VMoNi12Ga2 (I4/mmm)

VMoNi12Ga2 was modelled from VNi6In (P4/mmm; itself a constructed crystal) by replacing 50% of the V by Nb in an ordered pattern, then replacing Nb by Mo, then replacing In by Ga.

r2SCAN: meta-GGA DFT (VASP), gave the structure
PBEsol: plane-wave DFT (VASP), relaxed for itself
PET-OMat-S: machine-learned potential, relaxed for itself

Computing times, on virtual CPUs of a shared Intel Xeon server
Method | k-points | One run
r2SCAN (VASP) | 6×6×6 | not given
r2SCAN (GPAW) | 6×6×6 | 39 min on 8 CPUs
PBEsol (VASP) | 6×6×6 | not given
PET-OMat-S | n/a | under 1 s on 1 CPU
PBEsol+DMFT (w2dynamics) | 8×8×8 | not given
One run is the wall time to compute the 16-atom cell from scratch, at fixed geometry with those k-points, plus any analysis of its bands, orbitals and charges, which differs between methods. DMFT's k-points and times are for primitive cells, which can have fewer atoms, and one run covers its bands and all the iterations of its loop.

The properties listed below are for a state with no moment on Ni. The density of states is a broadened average over interpolated bands, and can be 20% or more from the value at the Fermi level itself.

Formation energy (eV/atom): r2SCAN gives −0.223, PBEsol gives −0.278, PET-OMat-S gives −0.241
Volume per atom (Å³): r2SCAN gives 11.14, PBEsol gives 11.04, PET-OMat-S gives 11.44
Bulk modulus (GPa): PET-OMat-S gives 194
Density of states within 0.4 eV of E_F (states/eV per atom): r2SCAN gives 0.73, PBEsol gives 0.76

It has no band gap in r2SCAN, and the states at the Fermi level are mainly Ni d. Dynamical mean-field theory (PBEsol+DMFT in w2dynamics; U = 3.2 eV and J = 0.53 eV on Mo d; U = 8.5 eV and J = 0.93 eV on Ni d; U = 4.9 eV and J = 0.64 eV on V d) describes the paramagnet at 600 K. Such results depend on U and J. The paramagnet is a Fermi liquid. It has a mass enhancement of 1.4 and no large unscreened d moment.

At 0 K, PET-OMat-S finds no imaginary vibration in a supercell of 64 atoms.

The crystal is tetragonal (I4/mmm). Its primitive cell in POSCAR format:
VMoNi12Ga2
1.0
-3.5498 3.5498 0
-3.5498 -3.5498 0
3.5498 0 7.0752
Mo V Ni Ga
1 1 12 2
Direct
0 0 0
0.5 0.5 0
0 0.5 0
0.5 0 0
0.25 0.75 0.5
0.75 0.25 0.5
0.3757 0.8709 0.2466
0.8709 0.3757 0.2466
0.6243 0.1291 0.7534
0.1291 0.6243 0.7534
0.8709 0.8709 0.2466
0.3757 0.3757 0.2466
0.1291 0.1291 0.7534
0.6243 0.6243 0.7534
0.2485 0.2485 0.4969
0.7515 0.7515 0.5031